Relaxed crystal structures

Rh4GeSb3 (Pm), relaxed in r2SCAN:
{"group": "Pm", "cell": {"a": 5.83, "b": 3.831, "c": 6.375, "beta": 90.34}, "sites": [["Rh", "1a", 0, 0, 0], ["Rh", "1a", 0.493, 0, 0.8776], ["Rh", "1b", 0.0077, 0.5, 0.3784], ["Rh", "1b", 0.493, 0.5, 0.4746], ["Ge", "1a", 0.2939, 0, 0.2768], ["Sb", "1a", 0.7979, 0, 0.5892], ["Sb", "1b", 0.192, 0.5, 0.7754], ["Sb", "1b", 0.6848, 0.5, 0.0978]]}

Hf2GeSb3 (P-4m2), relaxed in r2SCAN:
{"group": "P-4m2", "cell": {"a": 3.942, "c": 8.592}, "sites": [["Hf", "2g", 0, 0.5, 0.2576], ["Ge", "1a", 0, 0, 0], ["Sb", "1b", 0.5, 0.5, 0], ["Sb", "2g", 0, 0.5, 0.6152]]}

Th2Ge3Sb (Cmmm), relaxed in r2SCAN:
{"group": "Cmmm", "cell": {"a": 4.045, "b": 16.89, "c": 4.312}, "sites": [["Th", "4i", 0, 0.3571, 0], ["Ge", "2a", 0, 0, 0], ["Ge", "4j", 0, 0.2017, 0.5], ["Sb", "2c", 0.5, 0, 0.5]]}

Th2Ge3Sb (Amm2), relaxed in r2SCAN:
{"group": "Amm2", "cell": {"a": 4.069, "b": 4.246, "c": 17.132}, "sites": [["Th", "2a", 0, 0, 0.105], ["Th", "2b", 0.5, 0, 0.8954], ["Ge", "2a", 0, 0, 0.4533], ["Ge", "2b", 0.5, 0, 0.5487], ["Ge", "2a", 0, 0, 0.7503], ["Sb", "2b", 0.5, 0, 0.2513]]}

ThGe2 (Cmcm), no spin, relaxed in r2SCAN:
{"group": "Cmcm", "cell": {"a": 4.141, "b": 17.148, "c": 3.985}, "sites": [["Th", "4c", 0, 0.1095, 0.25], ["Ge", "4c", 0, 0.4536, 0.25], ["Ge", "4c", 0, 0.7491, 0.25]]}
